Relaxed structures: C2/c Ta2O5(100) on I4/mmm Sr4P2O(101)

3 cells of Ta2O5(100) on 2 of Sr4P2O(101), with [010] along [010]; the film is strained by +0.7% and −0.9% in the plane and −0.1% along its normal. The learned potential PET-MAD placed the film on the substrate, for up to three pairs of terminations. DFT then relaxed up to 6 Å on each side of the interface, with the rest of the substrate held and the rest of the film rigid, and the same atoms of each slab alone.

The interface (100 O, 20 P, 40 Sr and 36 Ta atoms), relaxed in r2SCAN+rVV10:
196
Lattice="4.796 0 0 0 16.653 0 0 0 53.76" pbc="T T F"
Sr 2.384 1.209 6.597
Sr 4.782 9.535 6.597
Sr 0.002 5.806 7.227
Sr 2.4 14.133 7.227
P 2.399 3.919 7.284
P 0.001 12.245 7.284
P 2.385 8.236 8.043
P 4.783 16.562 8.043
Sr 4.792 2.813 9.191
Sr 2.394 11.139 9.191
O 4.795 5.59 9.716
O 2.397 13.917 9.716
Sr 2.397 5.558 9.777
Sr 4.795 13.885 9.777
Sr 4.794 8.115 10.538
Sr 2.396 16.441 10.538
P 2.398 2.771 11.46
P 0 11.097 11.46
Sr 0 4.834 12.081
Sr 2.398 13.161 12.081
P 2.398 6.898 12.701
P 0 15.224 12.701
Sr 0 1.471 13.573
Sr 2.398 9.797 13.573
O 0 4.144 14.377
Sr 2.398 4.144 14.377
Sr 0 12.47 14.377
O 2.398 12.47 14.377
Sr 0 6.816 15.181
Sr 2.398 15.143 15.181
P 2.398 1.39 16.053
P 0 9.716 16.053
Sr 0 3.453 16.673
Sr 2.398 11.78 16.673
P 2.398 5.516 17.294
P 0 13.843 17.294
Sr 0 0.09 18.166
Sr 2.398 8.416 18.166
O 0 2.762 18.97
Sr 2.398 2.762 18.97
Sr 0 11.089 18.97
O 2.398 11.089 18.97
Sr 0 5.435 19.774
Sr 2.398 13.762 19.774
P 2.398 0.008 20.646
P 0 8.335 20.646
Sr 0 2.072 21.266
Sr 2.398 10.398 21.266
P 2.398 4.135 21.887
P 0 12.462 21.887
Sr 2.398 7.035 22.759
Sr 0 15.361 22.759
O 4.774 1.164 23.522
Sr 2.376 1.367 23.501
O 2.423 9.49 23.522
Sr 0.025 9.694 23.501
Sr 4.766 4.133 24.376
Sr 2.433 12.46 24.376
P 0.083 6.971 25.391
P 2.323 15.298 25.39
Sr 4.729 0.818 25.853
Sr 2.472 9.144 25.853
P 2.407 2.864 26.156
P 4.794 11.19 26.156
Sr 2.209 5.597 27.422
Sr 0.2 13.924 27.423
Sr 2.287 0.386 27.935
Sr 0.121 8.713 27.936
O 2.669 8.043 28.231
O 4.535 16.369 28.231
O 1.436 4.35 29.591
O 0.838 6.96 29.598
O 0.975 12.675 29.591
O 1.572 15.286 29.598
O 1.018 1.558 29.657
O 1.392 9.885 29.657
Ta 2.429 8.22 30.137
Ta 4.777 16.547 30.137
O 3.351 1.126 30.357
Ta 2.247 2.785 30.434
O 3.855 9.453 30.356
Ta 0.164 11.111 30.434
O 3.85 3.856 30.458
O 3.355 12.182 30.459
Ta 0.11 5.47 30.559
O 3.315 6.537 30.588
Ta 2.3 13.796 30.559
O 3.891 14.864 30.588
O 0.659 0.086 32.079
O 1.752 8.412 32.079
O 1.639 2.885 32.187
O 0.772 11.212 32.187
O 0.818 5.607 32.266
O 1.594 13.934 32.266
O 3.865 1.948 33.478
O 3.352 4.715 33.512
O 3.89 7.502 33.511
O 3.344 10.274 33.477
O 3.856 13.041 33.513
O 3.318 15.829 33.511
Ta 0.061 0.406 33.8
Ta 2.351 8.732 33.799
Ta 2.412 3.183 33.937
Ta 0.001 11.509 33.937
Ta 0.015 5.988 33.97
Ta 2.398 14.314 33.97
O 1.545 1.395 34.709
O 1.561 6.956 34.726
O 0.867 9.721 34.709
O 0.852 15.282 34.726
O 0.877 4.169 34.752
O 1.535 12.496 34.752
O 3.947 0.317 35.826
O 3.262 3.093 35.826
O 3.947 5.868 35.826
O 3.262 8.644 35.826
O 3.947 11.418 35.826
O 3.262 14.195 35.826
Ta 2.432 1.274 36.651
Ta 4.777 4.048 36.651
Ta 2.432 6.825 36.651
Ta 4.777 9.599 36.651
Ta 2.432 12.376 36.651
Ta 4.777 15.15 36.651
O 0.947 2.543 37.046
O 1.466 5.318 37.043
O 0.947 8.094 37.046
O 1.466 10.869 37.043
O 0.947 13.645 37.046
O 1.466 16.42 37.043
O 3.164 1.659 38.379
O 4.046 4.436 38.379
O 3.164 7.21 38.379
O 4.046 9.988 38.379
O 3.164 12.761 38.379
O 4.046 15.539 38.379
O 0.95 0.778 39.714
O 1.464 3.554 39.713
O 0.95 6.329 39.714
O 1.464 9.105 39.713
O 0.95 11.88 39.714
O 1.464 14.656 39.713
Ta 2.433 2.049 40.103
Ta 4.776 4.825 40.103
Ta 2.433 7.6 40.103
Ta 4.776 10.376 40.103
Ta 2.433 13.151 40.103
Ta 4.776 15.927 40.103
O 3.262 0.23 40.932
O 3.946 3.007 40.932
O 3.262 5.781 40.932
O 3.946 8.558 40.932
O 3.262 11.332 40.932
O 3.946 14.109 40.932
O 1.549 1.913 42.018
O 0.864 4.689 42.018
O 1.549 7.464 42.018
O 0.864 10.24 42.018
O 1.549 13.015 42.018
O 0.864 15.791 42.018
Ta 2.389 0.105 42.842
Ta 0.025 2.882 42.843
Ta 2.389 5.656 42.842
Ta 0.025 8.433 42.843
Ta 2.389 11.207 42.842
Ta 0.025 13.984 42.843
O 3.876 1.359 43.241
O 3.332 4.133 43.244
O 3.876 6.91 43.241
O 3.332 9.684 43.244
O 3.876 12.461 43.241
O 3.332 15.235 43.244
O 1.673 0.462 44.571
O 0.737 3.239 44.573
O 1.673 6.013 44.571
O 0.737 8.79 44.573
O 1.673 11.564 44.571
O 0.737 14.341 44.573
O 3.47 2.073 46.34
O 3.728 4.849 46.334
O 3.47 7.624 46.34
O 3.728 10.4 46.334
O 3.47 13.175 46.34
O 3.728 15.951 46.334
Ta 2.265 0.549 46.364
Ta 0.139 3.324 46.365
Ta 2.265 6.1 46.364
Ta 0.139 8.875 46.365
Ta 2.265 11.651 46.364
Ta 0.139 14.426 46.365
O 1.072 1.83 47.184
O 1.332 4.605 47.184
O 1.072 7.381 47.184
O 1.332 10.156 47.184
O 1.072 12.932 47.184
O 1.332 15.707 47.184

The strained slab of C2/c Ta2O5(100) alone (90 O and 36 Ta atoms), relaxed in r2SCAN+rVV10:
126
Lattice="4.796 0 0 0 16.653 0 0 0 30.72" pbc="T T F"
O 1.065 1.477 6.558
O 1.347 4.252 6.558
O 1.063 7.029 6.558
O 1.348 9.804 6.558
O 1.064 12.579 6.558
O 1.347 15.354 6.558
O 3.471 1.223 7.435
Ta 2.268 2.741 7.373
O 3.737 3.999 7.435
Ta 0.144 5.516 7.373
O 3.471 6.775 7.435
Ta 2.268 8.292 7.373
O 3.736 9.551 7.435
Ta 0.144 11.068 7.373
O 3.471 12.326 7.435
Ta 2.268 13.843 7.373
O 3.737 15.101 7.435
Ta 0.144 16.618 7.373
O 0.747 0.062 9.161
O 1.667 2.838 9.162
O 0.747 5.613 9.161
O 1.667 8.389 9.161
O 0.747 11.164 9.161
O 1.667 13.94 9.161
O 3.876 1.926 10.501
O 3.337 4.702 10.501
O 3.876 7.477 10.501
O 3.336 10.253 10.501
O 3.876 13.028 10.501
O 3.337 15.803 10.501
Ta 0.028 0.397 10.893
Ta 2.388 3.172 10.892
Ta 0.028 5.948 10.893
Ta 2.388 8.723 10.892
Ta 0.028 11.499 10.893
Ta 2.388 14.274 10.892
O 1.549 1.375 11.717
O 0.868 4.149 11.717
O 1.549 6.926 11.717
O 0.868 9.7 11.717
O 1.549 12.477 11.717
O 0.868 15.251 11.717
O 3.95 0.295 12.81
O 3.265 3.072 12.81
O 3.95 5.846 12.81
O 3.265 8.623 12.81
O 3.95 11.397 12.81
O 3.265 14.174 12.81
Ta 2.435 1.252 13.635
Ta 4.779 4.027 13.635
Ta 2.435 6.803 13.635
Ta 4.779 9.578 13.635
Ta 2.435 12.354 13.635
Ta 4.779 15.129 13.635
O 0.95 2.522 14.03
O 1.469 5.296 14.027
O 0.95 8.073 14.03
O 1.469 10.848 14.027
O 0.95 13.624 14.03
O 1.469 16.398 14.027
O 3.167 1.637 15.363
O 4.049 4.415 15.363
O 3.167 7.188 15.363
O 4.049 9.966 15.363
O 3.167 12.739 15.363
O 4.049 15.517 15.363
O 0.953 0.757 16.698
O 1.467 3.533 16.697
O 0.953 6.308 16.698
O 1.467 9.084 16.697
O 0.953 11.859 16.698
O 1.467 14.635 16.697
Ta 2.435 2.027 17.087
Ta 4.778 4.804 17.087
Ta 2.435 7.579 17.087
Ta 4.778 10.355 17.087
Ta 2.435 13.13 17.087
Ta 4.778 15.906 17.087
O 3.264 0.209 17.916
O 3.949 2.986 17.916
O 3.264 5.76 17.916
O 3.949 8.537 17.916
O 3.264 11.311 17.916
O 3.949 14.088 17.916
O 1.552 1.892 19.002
O 0.867 4.668 19.002
O 1.552 7.443 19.002
O 0.867 10.219 19.002
O 1.552 12.994 19.002
O 0.867 15.77 19.002
Ta 2.392 0.084 19.826
Ta 0.028 2.861 19.827
Ta 2.392 5.635 19.826
Ta 0.028 8.412 19.827
Ta 2.392 11.186 19.826
Ta 0.028 13.963 19.827
O 3.879 1.338 20.225
O 3.334 4.112 20.228
O 3.879 6.889 20.225
O 3.334 9.663 20.228
O 3.879 12.44 20.225
O 3.334 15.214 20.228
O 1.676 0.441 21.555
O 0.739 3.218 21.557
O 1.676 5.992 21.555
O 0.739 8.769 21.557
O 1.676 11.543 21.555
O 0.739 14.32 21.557
Ta 2.268 0.528 23.348
O 3.472 2.052 23.324
Ta 0.141 3.303 23.349
O 3.731 4.827 23.318
Ta 2.268 6.079 23.348
O 3.472 7.603 23.324
Ta 0.141 8.854 23.349
O 3.731 10.378 23.318
Ta 2.268 11.63 23.348
O 3.472 13.154 23.324
Ta 0.141 14.405 23.349
O 3.731 15.929 23.318
O 1.074 1.809 24.169
O 1.335 4.584 24.168
O 1.074 7.36 24.169
O 1.335 10.135 24.168
O 1.074 12.911 24.169
O 1.335 15.686 24.168

The interface (100 O, 20 P, 40 Sr and 36 Ta atoms), relaxed in r2SCAN+rVV10:
196
Lattice="4.796 0 0 0 16.653 0 0 0 56" pbc="T T F"
Sr 2.393 6.709 7.59
Sr 4.791 15.035 7.59
O 4.791 7.309 7.741
O 2.393 15.636 7.741
Sr 2.392 1.104 8.872
Sr 4.79 9.43 8.872
P 2.398 4.094 9.49
P 0 12.42 9.49
Sr 0 5.967 9.787
Sr 2.398 14.293 9.787
P 2.393 8.296 10.508
P 4.791 16.622 10.508
Sr 4.794 2.881 11.493
Sr 2.396 11.208 11.493
O 0 5.609 12.212
Sr 2.397 5.599 12.211
O 2.397 13.935 12.212
Sr 4.795 13.925 12.211
Sr 0 8.198 13.001
Sr 2.398 16.524 13.001
P 2.398 2.771 13.873
P 0 11.097 13.873
Sr 0 4.834 14.493
Sr 2.398 13.161 14.493
P 2.398 6.898 15.114
P 0 15.224 15.114
Sr 0 1.471 15.986
Sr 2.398 9.797 15.986
O 0 4.144 16.79
Sr 2.398 4.144 16.79
Sr 0 12.47 16.79
O 2.398 12.47 16.79
Sr 0 6.816 17.594
Sr 2.398 15.143 17.594
P 2.398 1.39 18.466
P 0 9.716 18.466
Sr 0 3.453 19.086
Sr 2.398 11.78 19.086
P 2.398 5.516 19.707
P 0 13.843 19.707
Sr 0 0.09 20.579
Sr 2.398 8.416 20.579
O 0 2.762 21.383
Sr 2.398 2.762 21.383
Sr 0 11.089 21.383
O 2.398 11.089 21.383
Sr 0 5.435 22.186
Sr 2.398 13.762 22.186
P 2.398 0.008 23.058
P 0 8.335 23.058
Sr 0 2.072 23.679
Sr 2.398 10.398 23.679
P 2.355 4.151 24.256
P 0.043 12.478 24.256
Sr 2.454 7.072 25.174
Sr 4.74 15.399 25.173
Sr 2.255 1.33 25.974
Sr 0.143 9.656 25.974
O 4.645 1.521 26.077
O 2.549 9.849 26.077
Sr 4.728 4.08 26.526
Sr 2.465 12.407 26.525
P 0.004 6.964 27.407
P 2.393 15.291 27.407
Sr 4.349 0.98 28.512
Sr 2.846 9.307 28.512
P 1.938 2.895 28.706
P 0.461 11.222 28.706
Sr 2.343 5.85 29.182
Sr 0.055 14.176 29.181
O 3.508 4.521 30.816
O 3.688 12.848 30.817
O 3.878 1.571 30.861
O 3.664 7.214 30.867
O 3.317 9.898 30.86
O 3.531 15.54 30.867
Ta 2.392 2.86 31.172
Ta 0.007 11.187 31.171
O 1.304 6.919 31.532
O 1.095 15.244 31.532
O 1.074 4.206 31.709
O 1.325 12.532 31.71
Ta 4.707 0.129 31.833
O 1.417 1.303 31.791
Ta 4.656 5.674 31.783
Ta 2.488 8.456 31.834
O 0.983 9.63 31.791
Ta 2.539 14 31.783
O 3.046 3.064 33.266
O 4.149 11.391 33.266
O 3.982 0.205 33.523
O 3.971 5.816 33.493
O 3.213 8.531 33.524
O 3.224 14.143 33.493
O 0.927 2.11 34.744
O 1.451 4.891 34.708
O 0.95 7.65 34.744
O 1.472 10.437 34.744
O 0.948 13.218 34.707
O 1.449 15.976 34.744
Ta 2.47 3.345 34.981
Ta 4.724 11.671 34.98
Ta 0.002 0.609 35.234
Ta 0.016 6.117 35.216
Ta 2.397 8.935 35.234
Ta 2.383 14.444 35.217
O 3.248 1.577 35.959
O 3.934 4.337 35.952
O 3.267 7.12 36.01
O 3.947 9.905 35.96
O 3.261 12.663 35.951
O 3.928 15.447 36.01
O 0.857 0.485 37.075
O 1.542 3.26 37.075
O 0.857 6.036 37.075
O 1.542 8.81 37.075
O 0.857 11.587 37.075
O 1.542 14.361 37.075
Ta 2.372 1.44 37.901
Ta 0.027 4.217 37.9
Ta 2.372 6.991 37.901
Ta 0.027 9.768 37.9
Ta 2.372 12.542 37.901
Ta 0.027 15.319 37.9
O 3.857 2.71 38.293
O 3.338 5.486 38.295
O 3.857 8.261 38.293
O 3.338 11.037 38.295
O 3.857 13.812 38.293
O 3.338 16.588 38.295
O 1.641 1.829 39.628
O 0.759 4.601 39.628
O 1.641 7.38 39.628
O 0.759 10.152 39.628
O 1.641 12.931 39.628
O 0.759 15.704 39.628
O 3.855 0.946 40.962
O 3.342 3.721 40.963
O 3.855 6.497 40.962
O 3.342 9.272 40.963
O 3.855 12.048 40.962
O 3.342 14.823 40.963
Ta 2.371 2.217 41.353
Ta 0.028 4.992 41.353
Ta 2.371 7.768 41.353
Ta 0.028 10.543 41.353
Ta 2.371 13.319 41.353
Ta 0.028 16.094 41.353
O 1.541 0.399 42.182
O 0.857 3.173 42.182
O 1.541 5.95 42.182
O 0.857 8.724 42.182
O 1.541 11.501 42.182
O 0.857 14.275 42.182
O 3.255 2.081 43.268
O 3.94 4.856 43.268
O 3.255 7.632 43.268
O 3.94 10.407 43.268
O 3.255 13.183 43.268
O 3.94 15.958 43.268
Ta 2.417 0.274 44.092
Ta 4.78 3.048 44.091
Ta 2.417 5.825 44.092
Ta 4.78 8.599 44.091
Ta 2.417 11.376 44.092
Ta 4.78 14.15 44.091
O 0.927 1.525 44.493
O 1.472 4.302 44.491
O 0.927 7.076 44.493
O 1.472 9.853 44.491
O 0.927 12.627 44.493
O 1.472 15.404 44.491
O 3.128 0.631 45.822
O 4.065 3.405 45.821
O 3.128 6.182 45.822
O 4.065 8.956 45.821
O 3.128 11.733 45.822
O 4.065 14.507 45.821
Ta 2.53 0.716 47.615
O 1.324 2.241 47.584
Ta 4.657 3.492 47.614
O 1.065 5.016 47.59
Ta 2.53 6.267 47.615
O 1.324 7.792 47.584
Ta 4.657 9.043 47.614
O 1.065 10.567 47.59
Ta 2.53 11.818 47.615
O 1.324 13.343 47.584
Ta 4.657 14.594 47.614
O 1.065 16.118 47.59
O 3.724 1.997 48.434
O 3.463 4.773 48.434
O 3.724 7.548 48.434
O 3.463 10.324 48.434
O 3.724 13.099 48.434
O 3.463 15.875 48.434
